Relaxed point defects in GeSi (F-43m)

Each is one defect in a periodic cell, named by the atoms that it adds and removes. Nearby atoms may have rearranged, and its site needn't be the most stable one. Unless it was free, the lattice is the bulk crystal's, which may come from another functional.

Rh in place of one Si atom (Ge64RhSi63, charge +1), relaxed in r2SCAN:
128
Lattice="-11.0903 0 11.0903 0 11.0903 11.0903 -11.0903 11.0903 0" pbc="T T T"
Ge -2.777 5.55 2.783
Ge -5.551 8.322 2.779
Ge -11.103 13.862 2.787
Si -4.165 4.159 4.156
Si -6.936 6.932 4.155
Si -9.728 9.707 4.152
Si -12.482 12.447 4.166
Ge -2.774 2.787 5.548
Ge -5.547 5.55 5.545
Ge -0.008 5.549 5.55
Ge -8.313 8.323 5.539
Ge -2.779 8.32 5.55
Ge -5.549 11.089 5.542
Ge -11.091 11.084 5.561
Ge -8.314 13.858 5.554
Si -6.935 4.159 6.926
Si -9.713 6.935 6.928
Si -4.158 6.929 6.932
Si -12.48 9.696 6.937
Si -6.933 9.708 6.927
Si -15.249 12.462 6.932
Si -9.702 12.475 6.938
Si -12.472 15.247 6.938
Ge -5.542 2.787 8.317
Ge -8.309 5.55 8.314
Ge -2.77 5.547 8.319
Ge -11.09 8.315 8.322
Ge -5.541 8.321 8.312
Ge -0.007 8.32 8.322
Ge -13.859 11.089 8.321
Ge -8.316 11.085 8.321
Ge -2.771 11.088 8.32
Ge -11.088 13.858 8.323
Ge -5.545 13.858 8.321
Ge -8.318 16.628 8.32
Si -9.719 4.157 9.701
Si -12.478 6.928 9.702
Si -6.93 6.936 9.702
Si -15.243 9.696 9.7
Si -9.704 9.702 9.706
Si -4.157 9.707 9.705
Si -18.015 12.447 9.7
Si -12.474 12.475 9.707
Si -6.932 12.475 9.705
Si -15.242 15.248 9.709
Si -9.702 15.245 9.707
Si -12.472 18.02 9.709
Ge -5.54 5.549 11.081
Ge -11.088 5.55 11.092
Ge -13.858 8.315 11.09
Ge -8.316 8.316 11.089
Ge -2.767 8.32 11.083
Ge -22.163 11.097 11.11
Ge -16.619 11.084 11.089
Ge -11.089 11.086 11.092
Ge -5.548 11.085 11.089
Ge -19.393 13.862 11.079
Ge -13.858 13.858 11.093
Ge -8.317 13.859 11.093
Ge -2.781 13.859 11.089
Ge -11.089 16.629 11.092
Ge -5.547 16.63 11.092
Ge -8.315 19.392 11.087
Si -12.48 4.157 12.46
Si -15.252 6.935 12.466
Si -9.703 6.936 12.477
Si -18.027 9.706 12.45
Si -12.475 9.702 12.477
Si -6.933 9.703 12.477
Rh -20.799 12.511 12.473
Si -15.242 12.475 12.479
Si -9.703 12.474 12.478
Si -4.166 12.475 12.474
Si -18.018 15.247 12.498
Si -12.474 15.245 12.478
Si -6.932 15.246 12.477
Si -15.246 18.024 12.49
Si -9.704 18.014 12.476
Si -12.472 20.795 12.503
Ge -19.432 11.102 13.837
Ge -8.317 5.552 13.864
Ge -11.091 8.316 13.865
Ge -5.548 8.317 13.866
Ge -13.86 11.085 13.865
Ge -8.317 11.087 13.864
Ge -2.787 11.085 13.864
Ge -16.626 13.858 13.866
Ge -11.088 13.859 13.864
Ge -5.548 13.859 13.862
Ge -13.86 16.628 13.863
Ge -8.318 16.63 13.863
Ge -11.093 19.392 13.866
Si -15.253 9.708 15.248
Si -9.703 9.703 15.248
Si -18.03 12.486 15.24
Si -12.475 12.475 15.248
Si -6.933 12.476 15.248
Si -9.704 15.247 15.248
Si -12.478 6.936 15.252
Si -20.776 15.247 15.253
Si -15.245 15.247 15.255
Si -18.019 18.021 15.253
Si -12.481 18.013 15.256
Si -15.254 20.788 15.255
Ge -8.316 8.316 16.634
Ge -11.092 11.085 16.633
Ge -5.548 11.089 16.634
Ge -13.859 13.858 16.637
Ge -8.318 13.859 16.633
Ge -16.636 16.631 16.635
Ge -11.088 16.63 16.635
Ge -13.864 19.404 16.636
Si -12.476 9.707 18.025
Si -15.25 12.479 18.022
Si -9.707 12.475 18.015
Si -18.017 15.248 18.025
Si -12.479 15.25 18.02
Si -20.783 18.024 18.026
Si -15.25 18.017 18.021
Si -18.018 20.789 18.018
Ge -8.318 11.086 19.395
Ge -11.092 13.859 19.401
Ge -13.863 16.631 19.408
Ge -16.635 19.404 19.407
Si -12.471 12.487 20.801
Si -15.251 15.25 20.792
Si -18.016 18.013 20.789
Si -20.77 20.795 20.8

Rh in place of one Si atom (Ge64RhSi63, atomic moments summing to 0.6 μB), relaxed in r2SCAN:
128
Lattice="-11.0903 0 11.0903 0 11.0903 11.0903 -11.0903 11.0903 0" pbc="T T T"
Ge -5.549 5.55 0.001
Ge -8.318 5.548 2.772
Ge -2.766 5.53 2.771
Ge -11.08 8.339 2.769
Ge -5.544 8.317 2.776
Si -12.458 12.449 4.143
Si -4.157 4.154 4.159
Si -6.93 6.933 4.16
Si -9.689 9.719 4.16
Ge -5.544 5.542 5.545
Ge -11.088 5.551 5.541
Ge -13.86 8.317 5.545
Ge -8.314 8.316 5.55
Ge -2.77 8.308 5.543
Ge -13.853 13.86 5.538
Ge -11.087 16.619 5.539
Ge -11.083 11.081 5.554
Ge -5.522 11.086 5.567
Ge -8.306 13.859 5.556
Si -6.931 4.154 6.932
Si -9.701 6.926 6.936
Si -4.157 6.925 6.932
Si -12.473 9.7 6.935
Si -6.926 9.702 6.933
Si -15.246 12.462 6.934
Si -9.699 12.476 6.936
Si -12.473 15.243 6.933
Ge -13.862 5.544 8.318
Ge -8.318 5.531 8.323
Ge -16.636 8.317 8.319
Ge -11.087 8.311 8.319
Ge -5.545 8.308 8.319
Ge 0 8.321 8.321
Ge -13.856 11.085 8.324
Ge -8.315 11.083 8.321
Ge -2.795 11.084 8.294
Ge -16.642 13.861 8.327
Ge -11.085 13.86 8.322
Ge -5.544 13.859 8.318
Ge -13.86 16.632 8.32
Ge -8.318 16.639 8.324
Si -9.715 4.137 9.71
Si -12.475 6.929 9.705
Si -6.931 6.918 9.705
Si -15.246 9.7 9.707
Si -9.701 9.697 9.708
Si -4.159 9.702 9.701
Si -18.038 12.449 9.72
Si -12.472 12.477 9.708
Si -6.931 12.475 9.706
Si -15.247 15.243 9.707
Si -9.703 15.252 9.709
Si -12.474 18.024 9.705
Ge -11.092 5.537 11.086
Ge -19.412 8.339 11.099
Ge -13.861 8.311 11.092
Ge -8.315 8.306 11.091
Ge -2.767 8.322 11.09
Ge -16.628 11.083 11.097
Ge -11.088 11.085 11.092
Ge -5.545 11.083 11.09
Ge -19.459 13.816 11.122
Ge -13.858 13.86 11.095
Ge -8.316 13.862 11.093
Ge -2.783 13.861 11.079
Ge -16.642 16.618 11.093
Ge -11.086 16.64 11.094
Si -12.466 4.135 12.464
Si -15.245 6.927 12.478
Si -9.704 6.921 12.476
Si -18.025 9.723 12.489
Si -12.473 9.697 12.478
Si -6.931 9.698 12.476
Rh -20.788 12.383 12.482
Si -15.244 12.476 12.481
Si -9.702 12.475 12.478
Si -4.161 12.476 12.473
Si -18.039 15.217 12.49
Si -12.472 15.252 12.477
Si -6.931 15.252 12.478
Si -15.25 18.018 12.479
Si -9.703 18.033 12.478
Si -12.463 20.822 12.472
Ge -22.143 13.816 13.816
Ge -11.089 8.306 13.864
Ge -19.356 11.139 13.921
Ge -13.859 11.083 13.864
Ge -8.317 11.085 13.864
Ge -2.78 11.083 13.861
Ge -16.625 13.858 13.874
Ge -11.087 13.862 13.864
Ge -5.544 13.86 13.861
Ge -19.405 16.628 13.866
Ge -13.856 16.639 13.863
Ge -16.634 19.402 13.865
Si -12.474 6.918 15.249
Si -9.704 9.698 15.248
Si -12.474 12.475 15.248
Si -6.933 12.478 15.247
Si -20.781 15.219 15.234
Si -9.702 15.252 15.249
Si -18.021 18.018 15.249
Si -12.469 18.035 15.243
Si -15.248 9.702 15.253
Si -17.975 12.48 15.296
Si -15.241 15.254 15.251
Si -15.252 20.791 15.251
Ge -11.09 11.083 16.634
Ge -5.546 11.089 16.634
Ge -13.862 13.859 16.636
Ge -8.319 13.86 16.635
Ge -16.634 16.634 16.637
Ge -19.406 19.402 16.636
Si -12.479 9.701 18.021
Si -15.248 12.474 18.022
Si -9.707 12.476 18.018
Si -18.019 15.255 18.03
Si -12.478 15.255 18.013
Si -20.793 18.018 18.02
Si -15.248 18.023 18.022
Si -18.02 20.79 18.018
Ge -8.319 11.082 19.398
Ge -11.101 13.861 19.396
Si -12.524 12.485 20.745
Si -15.257 15.255 20.792
Si -18.028 18.035 20.801
Si -20.799 20.819 20.803
Ge -11.135 11.163 22.13

Co in place of one Si atom (CoGe27Si26, charge -1, atomic moments summing to 1.6 μB), loosely relaxed in r2SCAN:
54
Lattice="-8.3177 0 8.3177 0 8.3177 8.3177 -8.3177 8.3177 0" pbc="T T T"
Ge -8.318 5.547 2.775
Si -6.901 6.938 4.136
Si -9.662 9.694 4.122
Si -4.155 4.161 4.159
Ge -5.548 5.55 5.536
Ge 0.001 5.546 5.546
Ge -8.301 8.306 5.532
Ge -11.089 11.081 5.542
Ge -8.324 2.76 5.565
Si -6.927 4.165 6.932
Si -9.706 6.943 6.927
Si -4.151 6.932 6.92
Si -6.925 9.708 6.924
Si -9.705 12.475 6.928
Si -12.51 9.695 6.968
Ge -11.064 2.759 8.307
Ge -13.855 5.549 8.313
Ge -8.321 5.555 8.31
Ge -11.102 8.307 8.332
Ge -5.538 8.317 8.314
Ge -8.315 11.086 8.317
Ge -11.085 13.865 8.317
Ge -5.614 2.787 8.385
Ge -16.558 8.379 8.383
Si -9.695 4.162 9.704
Si -12.497 6.941 9.732
Si -6.927 6.936 9.705
Co -15.253 9.739 9.697
Si -9.71 9.708 9.707
Si -4.148 9.71 9.7
Si -12.478 12.48 9.709
Si -6.928 12.482 9.702
Si -9.683 15.252 9.677
Ge -8.24 2.787 11.024
Ge -13.941 8.388 11.016
Ge -11.096 5.548 11.083
Ge -8.319 8.317 11.094
Ge -11.105 11.078 11.103
Ge -5.543 11.087 11.09
Ge -13.847 13.878 11.103
Ge -11.073 16.627 11.075
Si -9.712 6.932 12.481
Si -12.498 9.654 12.453
Si -6.931 9.708 12.484
Si -15.241 12.483 12.476
Si -9.699 12.465 12.478
Si -12.462 15.264 12.486
Ge -13.847 11.079 13.846
Ge -11.09 8.335 13.859
Ge -11.086 13.854 13.865
Ge -13.873 16.624 13.877
Si -9.679 9.652 15.268
Si -12.471 12.464 15.252
Si -15.275 15.249 15.264

Co in place of one Si atom (CoGe27Si26, charge +1), relaxed in r2SCAN:
54
Lattice="-8.3177 0 8.3177 0 8.3177 8.3177 -8.3177 8.3177 0" pbc="T T T"
Ge -8.307 11.055 2.763
Si -4.172 4.166 4.137
Si -6.96 6.949 4.128
Si -9.717 9.665 4.167
Ge -2.775 2.811 5.536
Ge -5.54 5.567 5.522
Ge -2.771 8.309 5.536
Ge -5.542 11.072 5.544
Ge -8.321 8.307 5.555
Si -6.944 4.148 6.914
Si -9.702 6.907 6.924
Si -4.164 6.938 6.925
Si -12.462 9.663 6.91
Si -6.934 9.701 6.931
Si -9.691 12.48 6.935
Ge -8.311 5.535 8.311
Ge -2.761 5.564 8.298
Ge -11.073 8.306 8.306
Ge -5.547 8.316 8.315
Ge -13.868 11.056 8.313
Ge -8.314 11.086 8.317
Ge -2.77 11.073 8.307
Ge -5.537 13.843 8.305
Ge -16.549 8.388 8.392
Si -9.705 4.148 9.68
Si -12.5 6.949 9.666
Si -6.931 6.926 9.694
Si -9.7 9.7 9.695
Si -4.16 9.703 9.696
Co -15.253 9.8 9.689
Si -12.469 12.465 9.718
Si -6.931 12.475 9.696
Si -9.683 15.261 9.73
Ge -13.953 8.398 10.995
Ge -5.55 5.538 11.078
Ge -11.103 5.566 11.089
Ge -8.313 8.313 11.075
Ge -2.789 8.31 11.086
Ge -11.088 11.07 11.088
Ge -5.549 11.084 11.075
Ge -8.321 13.843 11.089
Si -9.699 6.937 12.464
Si -12.497 9.689 12.452
Si -6.929 9.699 12.46
Si -15.23 12.467 12.479
Si -9.709 12.459 12.476
Si -12.475 15.225 12.468
Ge -5.54 8.308 13.835
Ge -8.317 11.072 13.85
Ge -8.325 5.566 13.868
Ge -11.089 13.847 13.855
Si -12.467 12.459 15.237
Si -9.683 9.691 15.258
Si -15.215 15.262 15.261

Co in place of one Si atom (CoGe27Si26, charge -3, atomic moments summing to 1.6 μB), loosely relaxed in r2SCAN:
54
Lattice="-8.3177 0 8.3177 0 8.3177 8.3177 -8.3177 8.3177 0" pbc="T T T"
Ge -5.543 2.792 2.769
Ge -8.317 5.602 2.771
Ge -11.075 8.314 2.778
Si -9.676 9.75 4.129
Si -4.149 4.187 4.165
Si -6.876 6.969 4.16
Ge -11.089 5.549 5.544
Ge -8.323 8.316 5.531
Ge -11.089 11.08 5.542
Ge -8.315 2.786 5.564
Ge -5.566 5.539 5.555
Ge -13.853 8.315 5.554
Si -9.688 6.929 6.946
Si -4.147 6.936 6.918
Si -6.931 9.717 6.923
Si -9.711 12.502 6.922
Si -6.87 4.116 6.976
Si -12.502 9.75 6.954
Ge -8.281 0.12 8.346
Ge -11.067 2.787 8.316
Ge -8.314 5.498 8.319
Ge -13.863 5.604 8.315
Ge -11.104 8.317 8.311
Ge -5.544 8.317 8.316
Ge -8.314 11.111 8.318
Ge -11.095 13.86 8.34
Ge -14.002 10.937 8.444
Si -12.523 12.434 9.642
Si -9.695 15.296 9.646
Si -6.931 6.917 9.703
Co -15.225 9.538 9.718
Si -9.71 9.718 9.701
Si -4.148 9.716 9.703
Si -6.928 12.521 9.704
Si -9.654 4.114 9.763
Si -12.477 6.971 9.759
Ge -16.499 10.933 10.947
Ge -11.079 5.539 11.064
Ge -8.318 8.318 11.089
Ge -13.87 8.405 11.089
Ge -11.108 11.107 11.087
Ge -13.863 13.818 11.087
Si -15.308 12.434 12.426
Si -9.715 6.935 12.486
Si -12.47 9.692 12.482
Si -6.928 9.717 12.482
Si -9.689 12.492 12.463
Si -12.488 15.245 12.46
Ge -13.864 11.108 13.843
Ge -11.088 8.351 13.863
Ge -16.611 13.858 13.853
Si -9.7 9.686 15.248
Si -12.488 12.493 15.262
Si -15.303 15.296 15.251

Co in place of one Si atom (CoGe27Si26, charge -2, atomic moments summing to 2.3 μB), relaxed in r2SCAN:
54
Lattice="-8.3177 0 8.3177 0 8.3177 8.3177 -8.3177 8.3177 0" pbc="T T T"
Ge -5.543 2.774 2.773
Ge -8.321 5.558 2.78
Ge -11.079 8.304 2.778
Si -6.899 6.961 4.134
Si -4.157 4.18 4.158
Si -9.696 9.724 4.153
Ge -2.771 2.773 5.542
Ge -5.562 5.56 5.533
Ge -8.32 8.304 5.534
Ge -8.313 2.763 5.572
Ge -13.853 8.306 5.555
Si -6.889 4.149 6.941
Si -9.694 6.917 6.937
Si -4.15 6.938 6.92
Si -12.477 9.725 6.937
Si -6.932 9.707 6.92
Si -9.704 12.495 6.928
Ge -11.063 2.764 8.318
Ge -8.311 5.514 8.321
Ge -13.852 5.558 8.309
Ge -11.095 8.304 8.312
Ge -5.544 8.316 8.317
Ge -8.317 11.093 8.316
Ge -11.08 13.878 8.331
Ge -16.553 8.389 8.397
Ge -13.896 11.043 8.356
Si -9.693 4.15 9.741
Si -6.928 6.923 9.705
Si -12.496 6.96 9.73
Si -9.71 9.707 9.701
Si -4.148 9.707 9.707
Co -15.25 9.764 9.698
Si -12.48 12.468 9.67
Si -6.928 12.494 9.703
Si -9.682 15.274 9.678
Ge -13.945 8.396 11.004
Ge -11.099 5.561 11.071
Ge -8.316 8.315 11.09
Ge -16.595 11.042 11.052
Ge -11.109 11.082 11.092
Ge -13.862 13.833 11.089
Si -12.501 9.659 12.448
Si -9.712 6.937 12.484
Si -6.926 9.706 12.486
Si -15.282 12.467 12.468
Si -9.693 12.458 12.473
Si -12.477 15.235 12.474
Ge -13.859 11.082 13.838
Ge -11.09 8.344 13.86
Ge -11.085 13.84 13.863
Ge -16.617 13.877 13.871
Si -9.676 9.658 15.275
Si -12.477 12.458 15.254
Si -15.273 15.276 15.268

Co in place of one Si atom (CoGe27Si26, atomic moments summing to 1 μB), loosely relaxed in r2SCAN:
54
Lattice="-8.3177 0 8.3177 0 8.3177 8.3177 -8.3177 8.3177 0" pbc="T T T"
Ge -8.306 5.582 2.773
Si -6.9 6.963 4.149
Si -4.16 4.163 4.155
Si -9.704 9.658 4.165
Ge -2.768 2.79 5.545
Ge -11.088 5.544 5.545
Ge -5.543 5.545 5.548
Ge -2.772 8.306 5.543
Ge -8.303 8.303 5.56
Si -6.932 4.129 6.931
Si -9.693 6.915 6.938
Si -4.159 6.93 6.932
Si -12.468 9.657 6.927
Si -6.926 9.711 6.938
Si -9.695 12.48 6.937
Ge -8.293 0.138 8.331
Ge -8.312 5.521 8.318
Ge -13.863 5.583 8.324
Ge -2.767 5.553 8.316
Ge -11.071 8.305 8.328
Ge -5.546 8.311 8.319
Ge -13.898 11.028 8.34
Ge -8.305 11.099 8.327
Si -9.699 4.129 9.696
Si -6.93 6.918 9.703
Si -12.487 6.966 9.727
Co -15.249 9.712 9.701
Si -9.694 9.711 9.707
Si -4.165 9.712 9.698
Si -12.479 12.442 9.716
Si -6.928 12.506 9.704
Si -9.685 15.287 9.698
Ge -11.089 5.547 11.089
Ge -8.312 8.311 11.086
Ge -2.789 8.311 11.084
Ge -13.892 8.444 11.065
Ge -16.607 11.029 11.055
Ge -11.076 11.083 11.108
Ge -5.55 11.1 11.08
Ge -13.864 13.84 11.088
Si -9.701 6.93 12.473
Si -12.459 9.687 12.491
Si -6.931 9.712 12.467
Si -15.238 12.443 12.474
Si -9.693 12.497 12.467
Si -12.48 15.23 12.469
Ge -5.548 8.308 13.842
Ge -8.329 11.088 13.849
Ge -8.318 5.549 13.861
Ge -13.843 11.083 13.873
Si -9.725 9.699 15.224
Si -12.484 12.497 15.257
Si -15.258 15.284 15.26
Ge -11.1 11.088 16.619

Fe in place of one Si atom (FeGe27Si26, charge -2, atomic moments summing to 1.9 μB), loosely relaxed in r2SCAN:
54
Lattice="-8.3177 0 8.3177 0 8.3177 8.3177 -8.3177 8.3177 0" pbc="T T T"
Ge -5.543 2.771 2.773
Ge -8.32 5.556 2.777
Ge -11.06 8.313 2.761
Si -6.888 6.932 4.149
Si -9.646 9.727 4.104
Si -4.148 4.16 4.165
Ge -5.55 5.539 5.543
Ge -8.306 8.309 5.52
Ge -11.089 11.056 5.543
Ge -8.311 13.854 5.543
Ge -8.321 2.768 5.574
Ge -13.871 8.31 5.569
Si -6.915 4.168 6.946
Si -4.145 6.932 6.918
Si -9.71 6.956 6.924
Si -6.927 9.711 6.916
Si -9.711 12.474 6.922
Si -12.53 9.726 6.983
Ge -11.057 2.767 8.311
Ge -13.855 5.556 8.313
Ge -8.326 5.56 8.304
Ge -11.115 8.312 8.326
Ge -5.535 8.321 8.309
Ge -8.318 11.087 8.316
Ge -11.089 13.854 8.323
Ge -5.661 2.773 8.428
Ge -16.575 8.357 8.365
Si -9.679 4.163 9.716
Si -12.486 6.935 9.745
Si -6.927 6.941 9.703
Fe -15.248 9.683 9.702
Si -9.718 9.711 9.707
Si -4.142 9.712 9.701
Si -12.496 12.484 9.693
Si -6.93 12.487 9.703
Si -9.692 15.25 9.663
Ge -13.917 8.359 11.041
Ge -16.512 11.092 10.981
Ge -11.088 5.536 11.078
Ge -8.322 8.319 11.095
Ge -11.118 11.087 11.097
Ge -13.846 13.882 11.105
Si -9.715 6.931 12.485
Si -12.497 9.654 12.455
Si -6.931 9.71 12.49
Si -15.255 12.487 12.462
Si -9.698 12.465 12.474
Si -12.463 15.277 12.485
Ge -13.851 11.087 13.836
Ge -11.088 8.345 13.861
Ge -11.087 13.858 13.863
Si -9.678 9.652 15.27
Si -12.473 12.466 15.253
Si -15.287 15.246 15.255

Fe in place of one Si atom (FeGe27Si26, atomic moments summing to 3.4 μB), loosely relaxed in r2SCAN:
54
Lattice="-8.3177 0 8.3177 0 8.3177 8.3177 -8.3177 8.3177 0" pbc="T T T"
Ge -2.789 5.559 2.772
Si -6.918 6.931 4.14
Si -9.684 9.683 4.143
Si -4.163 4.157 4.15
Ge -2.772 2.784 5.544
Ge -5.543 5.558 5.526
Ge -8.303 8.308 5.54
Ge -8.319 13.874 5.56
Si -6.935 4.176 6.913
Si -9.704 6.933 6.926
Si -4.154 6.928 6.925
Si -12.49 9.681 6.948
Si -6.926 9.701 6.929
Si -9.695 12.471 6.938
Ge -5.53 2.845 8.308
Ge -8.318 5.553 8.315
Ge -16.605 8.337 8.342
Ge -11.091 8.308 8.327
Ge -5.54 8.312 8.315
Ge -8.31 11.08 8.321
Ge -11.072 13.874 8.313
Si -9.718 4.173 9.695
Si -12.491 6.932 9.71
Si -6.929 6.933 9.705
Si -9.703 9.702 9.704
Si -4.154 9.702 9.701
Fe -15.255 9.768 9.696
Si -12.457 12.492 9.718
Si -6.928 12.475 9.703
Si -9.688 15.246 9.697
Ge -8.322 2.846 11.104
Ge -5.536 5.559 11.096
Ge -13.897 8.346 11.054
Ge -8.318 8.313 11.093
Ge -11.093 11.075 11.097
Ge -5.546 11.081 11.085
Ge -8.318 13.854 11.093
Ge -11.082 16.628 11.079
Si -9.707 6.928 12.479
Si -12.483 9.67 12.466
Si -6.93 9.701 12.478
Si -15.234 12.495 12.496
Si -9.701 12.462 12.481
Si -12.465 15.253 12.484
Ge -11.091 8.321 13.86
Ge -13.853 11.075 13.855
Ge -8.318 11.075 13.872
Ge -11.085 13.853 13.863
Ge -13.87 16.626 13.867
Si -12.469 12.462 15.247
Si -9.696 9.669 15.253
Si -15.256 15.245 15.262
Ge -11.078 11.074 16.629
Ge -13.857 13.854 16.63

Fe in place of one Si atom (FeGe27Si26, charge -4), relaxed in r2SCAN:
54
Lattice="-8.3177 0 8.3177 0 8.3177 8.3177 -8.3177 8.3177 0" pbc="T T T"
Ge -5.54 2.792 2.777
Ge -8.308 5.616 2.769
Ge -11.061 8.322 2.763
Si -9.621 9.737 4.092
Si -4.138 4.181 4.179
Si -6.845 6.958 4.161
Ge -8.296 8.316 5.531
Ge -8.302 13.831 5.543
Ge -8.315 2.816 5.573
Ge -5.545 5.522 5.571
Ge -11.084 5.571 5.552
Ge -13.871 8.319 5.57
Ge -11.082 11.047 5.554
Si -4.135 6.938 6.927
Si -9.688 6.966 6.95
Si -6.913 9.727 6.926
Si -9.705 12.494 6.93
Si -6.881 4.13 7.016
Si -12.546 9.736 7.011
Ge -8.299 0.15 8.322
Ge -11.059 2.815 8.322
Ge -8.314 5.532 8.319
Ge -13.865 5.617 8.327
Ge -11.108 8.319 8.342
Ge -5.52 8.318 8.31
Ge -8.311 11.095 8.326
Ge -11.094 13.833 8.338
Ge -14.087 10.937 8.545
Si -9.687 15.29 9.628
Si -6.924 6.946 9.711
Fe -15.22 9.445 9.732
Si -9.709 9.728 9.722
Si -4.139 9.732 9.696
Si -12.555 12.452 9.666
Si -6.929 12.519 9.706
Si -9.611 4.129 9.754
Si -12.48 6.961 9.792
Ge -16.4 10.938 10.872
Ge -11.062 5.521 11.084
Ge -8.327 8.316 11.114
Ge -13.832 8.425 11.135
Ge -11.114 11.134 11.098
Ge -13.846 13.857 11.106
Si -15.285 12.455 12.403
Si -9.707 6.937 12.501
Si -12.443 9.729 12.511
Si -6.94 9.729 12.495
Si -9.681 12.516 12.459
Si -12.474 15.289 12.475
Ge -13.852 11.134 13.841
Ge -11.079 8.351 13.874
Si -9.708 9.719 15.241
Si -12.492 12.515 15.273
Si -15.325 15.286 15.26

Fe in place of one Si atom (FeGe27Si26, charge -3, atomic moments summing to 1.2 μB), loosely relaxed in r2SCAN:
54
Lattice="-8.3177 0 8.3177 0 8.3177 8.3177 -8.3177 8.3177 0" pbc="T T T"
Ge -5.543 2.786 2.775
Ge -8.329 5.584 2.774
Ge -11.062 8.323 2.763
Si -9.626 9.75 4.08
Si -4.142 4.168 4.178
Si -6.882 6.938 4.165
Ge -11.092 5.559 5.545
Ge -8.312 8.322 5.519
Ge -11.094 11.029 5.543
Ge -8.328 2.791 5.587
Ge -5.556 5.531 5.556
Ge -13.876 8.322 5.572
Si -4.151 6.939 6.917
Si -9.705 6.964 6.934
Si -6.927 9.725 6.915
Si -9.728 12.481 6.913
Si -6.894 4.149 6.977
Si -12.559 9.75 7.007
Ge -11.047 2.791 8.315
Ge -8.334 5.539 8.304
Ge -13.865 5.58 8.313
Ge -11.121 8.325 8.326
Ge -5.546 8.325 8.318
Ge -8.324 11.103 8.315
Ge -11.103 13.853 8.329
Ge -8.273 0.088 8.354
Ge -14.071 11.02 8.506
Si -9.7 15.273 9.641
Si -9.654 4.147 9.748
Si -6.935 6.927 9.705
Fe -15.216 9.545 9.737
Si -9.725 9.727 9.713
Si -4.141 9.727 9.696
Si -12.531 12.468 9.663
Si -6.936 12.507 9.706
Si -12.477 6.94 9.757
Ge -16.436 11.022 10.894
Ge -11.083 5.531 11.081
Ge -13.861 8.346 11.105
Ge -8.322 8.326 11.094
Ge -11.133 11.111 11.093
Ge -13.85 13.863 11.108
Si -15.293 12.472 12.433
Si -9.722 6.938 12.488
Si -12.492 9.679 12.471
Si -6.942 9.729 12.495
Si -9.701 12.481 12.471
Si -12.478 15.285 12.477
Ge -13.864 11.114 13.83
Ge -11.093 8.36 13.864
Ge -16.631 13.854 13.857
Si -9.686 9.667 15.268
Si -12.48 12.483 15.258
Si -15.31 15.27 15.254

Fe in place of one Si atom (FeGe27Si26, charge -1, atomic moments summing to 2.7 μB), loosely relaxed in r2SCAN:
54
Lattice="-8.3177 0 8.3177 0 8.3177 8.3177 -8.3177 8.3177 0" pbc="T T T"
Ge -8.319 5.548 2.775
Ge -2.785 5.548 2.77
Ge -11.066 8.311 2.755
Si -6.899 6.931 4.144
Si -9.666 9.703 4.125
Si -4.16 4.16 4.163
Ge -11.086 5.543 5.546
Ge -5.554 5.54 5.546
Ge -8.301 8.308 5.528
Ge -11.089 11.08 5.543
Si -6.935 4.161 6.942
Si -4.153 6.927 6.923
Si -9.709 6.952 6.925
Si -6.926 9.707 6.923
Si -9.7 12.475 6.925
Si -12.506 9.7 6.964
Ge -11.067 2.759 8.312
Ge -13.852 5.548 8.313
Ge -8.329 5.561 8.31
Ge -16.597 8.347 8.336
Ge -11.107 8.307 8.333
Ge -5.538 8.316 8.314
Ge -8.313 11.088 8.318
Ge -11.08 13.862 8.316
Ge -5.581 2.81 8.378
Si -9.708 4.177 9.706
Si -12.493 6.935 9.737
Si -6.929 6.937 9.704
Fe -15.259 9.718 9.694
Si -9.708 9.708 9.704
Si -4.149 9.708 9.703
Si -12.466 12.494 9.71
Si -6.928 12.485 9.702
Si -9.688 15.246 9.67
Ge -8.266 2.815 11.034
Ge -8.32 8.316 11.094
Ge -13.905 8.36 11.057
Ge -11.102 11.078 11.1
Ge -5.545 11.088 11.089
Ge -13.844 13.884 11.101
Si -9.709 6.927 12.48
Si -12.484 9.659 12.466
Si -6.932 9.707 12.483
Si -15.235 12.483 12.47
Si -9.702 12.468 12.478
Si -12.459 15.272 12.484
Ge -13.848 11.078 13.848
Ge -11.091 8.325 13.859
Ge -8.325 11.077 13.88
Ge -16.627 13.859 13.859
Ge -13.872 16.627 13.877
Si -9.695 9.657 15.255
Si -12.467 12.466 15.251
Si -15.271 15.243 15.257

Cr in place of one Si atom (CrGe27Si26, atomic moments summing to 2.1 μB), relaxed in r2SCAN:
54
Lattice="-8.3177 0 8.3177 0 8.3177 8.3177 -8.3177 8.3177 0" pbc="T T T"
Ge -8.296 8.307 0.023
Ge -0.062 2.825 2.839
Si -6.933 6.94 4.141
Si -4.163 4.167 4.15
Si -9.717 9.685 4.177
Ge -2.771 2.788 5.544
Ge -5.544 5.566 5.524
Ge -8.313 8.304 5.548
Ge -2.773 8.312 5.543
Ge -5.539 11.074 5.539
Si -6.928 4.176 6.907
Si -9.698 6.917 6.93
Si -4.159 6.936 6.931
Si -12.455 9.685 6.916
Si -6.931 9.703 6.929
Si -9.695 12.481 6.938
Ge -5.472 2.827 8.255
Ge -8.309 5.537 8.321
Ge -2.754 5.564 8.316
Ge -11.079 8.304 8.316
Ge -5.545 8.316 8.319
Ge -8.313 11.085 8.318
Ge -2.765 11.072 8.316
Si -9.724 4.175 9.699
Si -12.488 6.94 9.693
Si -6.928 6.931 9.705
Si -9.702 9.703 9.7
Si -4.157 9.703 9.707
Cr -15.26 9.841 9.688
Si -12.449 12.493 9.714
Si -6.928 12.477 9.703
Si -9.692 15.25 9.719
Ge -11.107 5.567 11.087
Ge -13.892 8.327 11.053
Ge -8.316 8.315 11.089
Ge -11.09 11.073 11.095
Ge -5.546 11.086 11.089
Ge -8.319 13.846 11.099
Ge -13.861 13.86 11.09
Ge -11.094 16.626 11.091
Si -9.702 6.935 12.476
Si -12.483 9.677 12.467
Si -6.926 9.701 12.477
Si -15.241 12.492 12.499
Si -9.701 12.458 12.482
Si -12.471 15.239 12.481
Ge -8.316 5.562 13.879
Ge -8.313 11.073 13.87
Ge -11.085 13.844 13.863
Ge -13.86 16.626 13.859
Si -12.469 12.459 15.245
Si -9.696 9.677 15.254
Si -15.237 15.251 15.259
Ge -13.852 13.847 16.628
